Relaxed crystal structures

Sn3Te (P4/mmm), relaxed in r2SCAN+rVV10:
{"group": "P4/mmm", "cell": {"a": 4.361, "c": 6.198}, "sites": [["Sn", "1a", 0, 0, 0], ["Sn", "1b", 0, 0, 0.5], ["Sn", "1c", 0.5, 0.5, 0], ["Te", "1d", 0.5, 0.5, 0.5]]}

LiSn2Te3 (Immm), relaxed in r2SCAN+rVV10:
{"group": "Immm", "cell": {"a": 4.31, "b": 6.093, "c": 13.158}, "sites": [["Li", "2a", 0, 0, 0], ["Sn", "4i", 0, 0, 0.3303], ["Te", "2d", 0.5, 0, 0.5], ["Te", "4j", 0.5, 0, 0.1626]]}

LiSn2Te3 (P-3m1), relaxed in r2SCAN+rVV10:
{"group": "P-3m1", "cell": {"a": 4.288, "c": 10.806}, "sites": [["Li", "1a", 0, 0, 0], ["Te", "2d", "1/3", "2/3", 0.1554], ["Sn", "2d", "2/3", "1/3", 0.3209], ["Te", "1b", 0, 0, 0.5]]}

Y3NiSn2 (Pnma), relaxed in r2SCAN+rVV10:
{"group": "Pnma", "cell": {"a": 11.949, "b": 4.349, "c": 11.622}, "sites": [["Y", "4c", 0.0564, 0.25, 0.1278], ["Y", "4c", 0.2296, 0.25, 0.7961], ["Y", "4c", 0.3791, 0.25, 0.0535], ["Ni", "4c", 0.1262, 0.25, 0.3657], ["Sn", "4c", 0.3075, 0.25, 0.4956], ["Sn", "4c", 0.4888, 0.25, 0.8117]]}

Sc3NiSn2 (Pnma), relaxed in r2SCAN+rVV10:
{"group": "Pnma", "cell": {"a": 11.356, "b": 4.306, "c": 10.273}, "sites": [["Sc", "4c", 0.056, 0.25, 0.1435], ["Sc", "4c", 0.2378, 0.25, 0.7986], ["Sc", "4c", 0.3558, 0.25, 0.0694], ["Ni", "4c", 0.1112, 0.25, 0.4011], ["Sn", "4c", 0.0005, 0.25, 0.669], ["Sn", "4c", 0.3214, 0.25, 0.5004]]}
